Relaxed surfaces of FePd3In (Cmmm)

Miller indices refer to the conventional cell with roughly a = 4.2 Å, b = 18.6 Å, c = 4.0 Å. A slab's termination, or an adsorbate's site, needn't be the most stable one. Unless it was free, the lattice is the bulk crystal's, which may come from another functional.

A (010) slab (2 Fe, 2 In and 6 Pd atoms, net moment 7.6 μB), relaxed in r2SCAN:
10
Lattice="3.9254 0 0 0 4.0807 0 0 0 22.0287" pbc="T T F"
Pd 1.963 0 7.318
In 0 2.04 7.286
Pd 0 0 9.334
Pd 1.963 2.04 9.328
Fe 1.963 0 11.014
Fe 0 2.04 11.014
Pd 0 0 12.695
Pd 1.963 2.04 12.701
Pd 1.963 0 14.71
In 0 2.04 14.743

A (010) slab with H added as an adsorbate (8 Fe, 1 H, 8 In and 24 Pd atoms, net moment 30.7 μB), relaxed in r2SCAN with the first 24 atoms held:
41
Lattice="0 8.1613 0 -7.8508 -4.0807 0 0 0 22.0287" pbc="T T F"
In -3.925 -2.04 6.036
In -3.925 2.04 6.036
In 0 2.04 6.036
In 0 6.121 6.036
Pd -5.888 0 6.068
Pd -1.963 0 6.068
Pd -5.888 4.081 6.068
Pd -1.963 4.081 6.068
Pd -5.888 -2.04 8.078
Pd -3.925 0 8.084
Pd 0 0 8.084
Pd -5.888 2.04 8.078
Pd -1.963 2.04 8.078
Pd -3.925 4.081 8.084
Pd 0 4.081 8.084
Pd -1.963 6.121 8.078
Fe -3.925 -2.04 9.764
Fe -5.888 0 9.764
Fe -1.963 0 9.764
Fe -3.925 2.04 9.764
Fe 0 2.04 9.764
Fe -5.888 4.081 9.764
Fe -1.963 4.081 9.764
Fe 0 6.121 9.764
Pd -5.889 -2.059 11.446
Pd -7.839 -0.001 11.443
Pd -3.94 -0.001 11.44
Pd -0.006 -0.001 11.45
Pd -5.89 2.051 11.444
Pd -1.964 2.04 11.46
Pd -3.926 4.079 11.455
Pd -1.963 6.119 11.459
Pd -5.89 -0.005 13.442
In -7.837 -2.067 13.507
Pd -2.012 0 13.452
In -7.833 2.066 13.507
In -3.944 2.066 13.505
Pd -1.917 4.082 13.457
In -3.941 6.095 13.506
Pd -5.895 4.077 13.558
H -6.001 3.987 15.136

A (010) slab with H added as an adsorbate (8 Fe, 1 H, 8 In and 24 Pd atoms, net moment 30.6 μB), relaxed in r2SCAN with the first 24 atoms held:
41
Lattice="0 8.1613 0 -7.8508 -4.0807 0 0 0 22.0287" pbc="T T F"
In -3.925 -2.04 6.036
In -3.925 2.04 6.036
In 0 2.04 6.036
In 0 6.121 6.036
Pd -5.888 0 6.068
Pd -1.963 0 6.068
Pd -5.888 4.081 6.068
Pd -1.963 4.081 6.068
Pd -5.888 -2.04 8.078
Pd -3.925 0 8.084
Pd 0 0 8.084
Pd -5.888 2.04 8.078
Pd -1.963 2.04 8.078
Pd -3.925 4.081 8.084
Pd 0 4.081 8.084
Pd -1.963 6.121 8.078
Fe -3.925 -2.04 9.764
Fe -5.888 0 9.764
Fe -1.963 0 9.764
Fe -3.925 2.04 9.764
Fe 0 2.04 9.764
Fe -5.888 4.081 9.764
Fe -1.963 4.081 9.764
Fe 0 6.121 9.764
Pd -1.959 2.042 11.441
Pd -7.841 4.079 11.443
Pd -3.913 4.08 11.43
Pd -0.009 4.078 11.448
Pd -5.895 -2.042 11.457
Pd -3.916 0.003 11.464
Pd -5.888 2.036 11.453
Pd -1.962 6.147 11.452
Pd -5.837 4.068 13.447
Pd -1.975 4.109 13.448
In -3.929 -2.025 13.501
Pd -5.919 -0.013 13.47
Pd -1.939 0.005 13.53
In -7.85 2.045 13.493
In -3.915 2.021 13.49
In -0.014 2.027 13.513
H -1.226 0.722 14.816

A (010) slab with H added as an adsorbate (8 Fe, 1 H, 8 In and 24 Pd atoms, net moment 30.5 μB), relaxed in r2SCAN with the first 24 atoms held:
41
Lattice="0 8.1613 0 -7.8508 -4.0807 0 0 0 22.0287" pbc="T T F"
In -3.925 -2.04 6.036
In -3.925 2.04 6.036
In 0 2.04 6.036
In 0 6.121 6.036
Pd -5.888 0 6.068
Pd -1.963 0 6.068
Pd -5.888 4.081 6.068
Pd -1.963 4.081 6.068
Pd -5.888 -2.04 8.078
Pd -3.925 0 8.084
Pd 0 0 8.084
Pd -5.888 2.04 8.078
Pd -1.963 2.04 8.078
Pd -3.925 4.081 8.084
Pd 0 4.081 8.084
Pd -1.963 6.121 8.078
Fe -3.925 -2.04 9.764
Fe -5.888 0 9.764
Fe -1.963 0 9.764
Fe -3.925 2.04 9.764
Fe 0 2.04 9.764
Fe -5.888 4.081 9.764
Fe -1.963 4.081 9.764
Fe 0 6.121 9.764
Pd 0 0 11.38
Pd 0 4.081 11.434
Pd -5.89 -2.04 11.458
Pd -3.888 0 11.488
Pd -5.89 2.04 11.458
Pd -1.961 2.041 11.458
Pd -3.963 4.081 11.488
Pd -1.961 6.12 11.458
In -3.925 -2.04 13.483
Pd -5.835 0 13.49
Pd -1.693 0 13.549
In -3.925 2.04 13.483
In 0 2.212 13.508
Pd -6.158 4.081 13.549
Pd -2.016 4.081 13.49
In 0 5.949 13.508
H 0 0 14.2

A (010) slab with O added as an adsorbate (8 Fe, 8 In, 1 O and 24 Pd atoms, net moment 30.9 μB), relaxed in r2SCAN with the first 24 atoms held:
41
Lattice="0 8.1613 0 -7.8508 -4.0807 0 0 0 22.0287" pbc="T T F"
In -3.925 -2.04 6.036
In -3.925 2.04 6.036
In 0 2.04 6.036
In 0 6.121 6.036
Pd -5.888 0 6.068
Pd -1.963 0 6.068
Pd -5.888 4.081 6.068
Pd -1.963 4.081 6.068
Pd -5.888 -2.04 8.078
Pd -3.925 0 8.084
Pd 0 0 8.084
Pd -5.888 2.04 8.078
Pd -1.963 2.04 8.078
Pd -3.925 4.081 8.084
Pd 0 4.081 8.084
Pd -1.963 6.121 8.078
Fe -3.925 -2.04 9.764
Fe -5.888 0 9.764
Fe -1.963 0 9.764
Fe -3.925 2.04 9.764
Fe 0 2.04 9.764
Fe -5.888 4.081 9.764
Fe -1.963 4.081 9.764
Fe 0 6.121 9.764
Pd -5.888 -2.04 11.426
Pd -5.888 2.04 11.436
Pd -7.841 -4.062 11.451
Pd -7.841 -0.018 11.451
Pd -3.935 -0.018 11.451
Pd -1.966 2.04 11.456
Pd -3.935 4.099 11.451
Pd -1.959 6.121 11.456
Pd -1.963 0 13.458
Pd -5.888 0.161 13.483
In -3.903 2.04 13.495
Pd -5.888 3.92 13.483
Pd -1.963 4.081 13.458
In -0.022 6.121 13.495
In -0.003 2.04 13.561
In -3.922 6.121 13.561
O -5.888 -2.04 14.429
